Relaxed structures: amorphous Ti60Nb40 oxide

A learned potential made each cell by melting and quenching, and DFT then relaxed it at 0 K.

A cell of the glass, with its volume free (Nb12O66Ti18), relaxed in r2SCAN+rVV10:
96
Lattice="10.5782 0 0 0 10.5782 0 0 0 10.5782" pbc="T T T"
O 9.966 9.012 0.004
O 3.779 3.562 0.136
O 8.791 6.577 0.059
Nb 2.164 6.195 0.215
O 0.645 2.493 0.295
O 5.972 8.241 0.252
Ti 9.465 2.331 0.387
O 8.82 4.085 0.397
Nb 8.235 8.445 0.386
Ti 1.26 9.411 0.486
O 5.663 0.201 0.639
Nb 5.551 3.516 0.732
O 6.322 5.203 0.872
O 1.228 7.572 1.335
O 2.964 9.632 1.334
O 3.88 6.734 1.423
Ti 8.103 5.503 1.504
O 8.005 9.909 1.58
O 2.173 4.891 1.725
O 2.642 1.953 1.78
O 0.669 10.462 1.899
O 9.222 1.559 1.977
O 6.407 2.35 2.018
O 7.474 7.254 1.988
Ti 5.611 7.573 1.978
Ti 6.201 0.43 2.331
O 9.721 5.857 2.508
O 4.65 4.087 2.722
Nb 2.745 0.203 2.815
Ti 9.457 10.488 2.791
O 5.841 9.088 2.946
Ti 1.803 3.289 3.01
Ti 3.484 5.721 2.982
Ti 0.325 7.216 3.03
O 9.858 8.623 3.072
O 4.532 0.592 3.16
O 0.091 3.641 3.161
O 7.707 4.607 3.209
O 5.033 6.621 3.583
O 7.612 0.178 3.8
Ti 6.094 3.681 3.793
O 2.132 6.808 3.786
O 1.795 1.629 4.066
O 2.556 4.388 4.241
Nb 9.464 4.721 4.255
O 2.094 9.764 4.28
O 9.978 0.317 4.635
O 6.218 2.103 4.661
O 8.852 2.839 4.691
O 10.479 6.366 4.717
Ti 6.648 9.193 4.874
O 7.156 7.54 5.031
O 5.84 4.767 5.223
Ti 1.089 0.389 5.304
Nb 7.914 1.457 5.369
Ti 1.676 5.821 5.465
Ti 5.342 6.901 5.48
O 5.052 8.716 5.567
O 0.328 4.276 5.7
O 8.337 5.011 5.907
O 3.599 6.303 5.934
O 7.425 10.251 6.28
O 1.328 7.296 6.576
O 1.181 1.674 6.672
O 4.125 1.086 7.038
O 9.062 1.475 6.999
O 6.869 2.671 6.976
Nb 6.895 4.625 6.999
O 1.749 9.817 7.007
O 2.189 4.797 7.103
Nb 0.852 3.373 7.323
O 5.705 6.259 7.272
Ti 3.908 5.469 7.667
O 9.769 9.472 7.724
O 4.83 3.895 7.768
Nb 0.504 8.119 7.971
Nb 8.415 0.163 8.142
Ti 5.366 2.084 8.138
Nb 3.081 10.54 8.114
O 9.932 6.683 8.253
O 6.444 0.515 8.51
O 10.009 3.679 8.464
O 7.705 5.051 8.625
O 4.262 9.231 8.677
O 2.089 2.991 8.773
Ti 9.396 5.27 9.324
O 3.383 6.033 9.304
O 7.569 9.122 9.29
O 4.042 1.267 9.459
O 1.643 8.095 9.483
O 1.821 0.23 9.737
O 8.94 1.09 9.686
Ti 5.73 9.744 9.724
O 6.198 2.808 9.755
O 0.712 5.417 10.094
Nb 2.48 2.149 10.357

A cell of the glass, with its volume free (Nb12O66Ti18), relaxed in r2SCAN+rVV10:
96
Lattice="10.564 0 0 0 10.564 0 0 0 10.564" pbc="T T T"
O 2.651 7.303 0.017
O 8.116 9.079 0.287
Ti 7.032 10.452 0.297
O 10.497 0.245 0.36
O 1.278 2.393 0.508
O 9.555 3.438 0.507
O 8.108 1.387 0.671
O 4.058 2.372 0.72
O 0.813 5.469 0.74
O 4.674 5.547 0.841
O 6.486 4.003 0.884
Nb 2.715 5.855 1.262
Nb 10.07 1.71 1.373
Ti 9.671 6.194 1.623
O 2.753 0.52 1.66
O 6.131 10.127 1.943
O 2.712 4.11 2.031
O 7.833 6.32 1.985
Nb 6.179 5.542 2.27
Ti 2.774 2.258 2.364
O 10.145 7.736 2.383
O 2.707 6.838 2.794
O 5.569 7.432 2.777
O 9.552 0.821 2.953
O 0.891 2.442 3.046
O 10.237 5.075 3.1
Nb 6.101 9.091 3.442
O 7.271 4.444 3.476
O 4.833 5.154 3.63
O 3.953 2.154 3.743
O 7.912 8.886 3.711
O 6.88 1.641 4.073
Ti 9.569 8.176 4.069
O 1.647 0.219 4.179
Ti 0.533 4.043 4.21
Ti 3.441 6.009 4.353
Ti 10.535 1.049 4.51
O 9.536 2.901 4.596
O 2.196 4.782 4.558
O 5.085 10.273 4.569
Nb 7.568 3.188 4.753
Ti 5.155 1.503 4.946
O 0.78 7.399 4.863
O 10.271 9.66 4.934
O 3.29 8.183 5.07
Nb 1.689 9.279 5.336
O 8.975 6.974 5.379
O 5.941 7.905 5.668
O 1.052 2.329 5.835
O 5.954 3.408 5.795
O 0.068 4.756 6.088
O 3.923 6.016 6.224
O 9.488 1.125 6.268
O 7.926 9.419 6.383
O 4.198 1.551 6.553
O 8.295 3.621 6.621
Nb 0.207 6.649 6.568
Ti 4.386 8.045 6.577
O 2.268 10.476 6.625
O 6.595 1.154 6.799
O 6.765 5.815 6.751
Nb 7.596 7.607 6.779
Nb 10.067 2.925 7.063
O 1.208 8.326 7.101
Ti 2.4 1.716 7.154
O 2.701 3.671 7.229
Ti 8.194 0.341 7.4
Ti 6.621 4.274 7.476
O 4.774 9.646 7.493
O 9.403 7.09 7.753
Nb 3.214 5.267 7.864
O 1.481 6.114 8.093
Nb 5.267 0.709 8.176
O 3.72 7.4 8.22
O 0.843 1.389 8.251
O 9.405 9.875 8.49
O 8.806 2.069 8.557
O 0.128 3.868 8.588
O 4.986 4.697 8.565
O 7.265 7.859 8.558
O 3.507 1.552 8.838
O 7.011 0.086 8.944
O 7.717 4.49 8.981
Ti 2.085 8.029 9.064
Ti 0.404 10.37 9.217
O 6.069 2.531 9.343
Ti 8.973 8.015 9.542
O 2.302 9.879 9.489
O 0.324 8.383 9.62
Ti 7.996 3.014 9.922
O 2.825 4.479 9.883
Ti 0.926 3.947 10.223
O 5.016 10.534 10.209
Nb 4.899 3.762 10.366
O 9.188 6.513 10.427
Ti 3.371 0.58 10.531
